Relaxed structures: HfSi on GaP(110)

The contact is strained to fit the semiconductor's face, in one or more orientations, and the learned potential PET-MAD chose the terminations. DFT then relaxed each cell, with the semiconductor's middle held.

A periodic cell with two interfaces (Ga23Hf16P26Si12), relaxed in r2SCAN:
77
Lattice="3.8537 5.45 0 -3.8537 5.45 0 1.9036 1.349 35.5246" pbc="T T T"
Ga -1.927 2.725 0
Ga 1.927 2.725 0
P 0 4.088 0
P 0 9.537 0
Ga 0 5.45 1.927
Ga 3.854 5.45 1.927
P -1.927 6.812 1.927
P 1.927 6.812 1.927
Ga 1.927 2.725 3.854
P 0 4.087 3.854
Ga 1.927 8.175 3.854
P 0 9.537 3.854
Ga -0.003 5.467 5.753
Ga 3.852 5.467 5.753
P -1.929 6.828 5.811
P 1.925 6.827 5.81
P -0.004 4.049 7.616
P -0.004 9.499 7.616
Ga 1.923 2.699 7.811
Ga 1.923 8.149 7.81
Ga -0.005 5.396 9.468
Ga 3.849 5.397 9.469
P -1.932 6.858 9.797
P 1.921 6.858 9.797
P -0.009 4.169 11.437
P -0.009 9.619 11.437
Hf -0.008 1.522 11.918
Hf -0.008 6.972 11.918
Hf -1.936 4.278 13.157
Hf 1.918 4.278 13.157
Si -1.936 6.888 13.849
Si 1.918 6.888 13.849
Si -0.009 2.903 14.554
Si -0.009 8.351 14.555
Hf -0.009 5.596 15.394
Hf 3.845 5.597 15.399
Hf 1.916 2.844 16.463
Hf 1.92 8.294 16.463
Si -1.933 5.653 17.306
Si 1.915 5.653 17.306
Si -0.009 4.166 17.891
Si -0.009 9.616 17.888
Hf -0.009 6.962 18.738
Hf 3.844 6.954 18.728
Hf 1.928 4.222 19.832
Hf 1.907 9.672 19.831
Si -1.914 6.914 20.643
Si 1.895 6.914 20.643
Si -0.01 2.909 21.234
Si -0.009 8.328 21.379
Hf 3.844 5.585 21.989
Hf -0.01 5.515 22.055
Hf 1.734 2.797 23.163
Hf 2.101 8.25 23.163
P -1.932 5.581 23.892
P 1.912 5.582 23.892
Ga -0.011 9.646 24.369
P 3.842 8.25 25.567
Ga -2.031 6.765 25.942
Ga 2.006 6.766 25.942
P -0.013 8.1 26.072
Ga -0.015 4.031 27.65
P 1.909 5.414 27.842
P 1.914 10.864 27.842
Ga -0.016 9.523 27.93
P 3.835 8.179 29.674
Ga -1.957 6.796 29.755
Ga 1.919 6.796 29.755
P -0.019 8.139 29.795
Ga -0.023 4.074 31.671
P 1.904 5.436 31.671
Ga -0.023 9.524 31.671
P 1.904 10.886 31.671
Ga -1.95 6.799 33.598
Ga 1.904 6.799 33.598
P -0.023 8.161 33.598
P 3.83 8.161 33.598
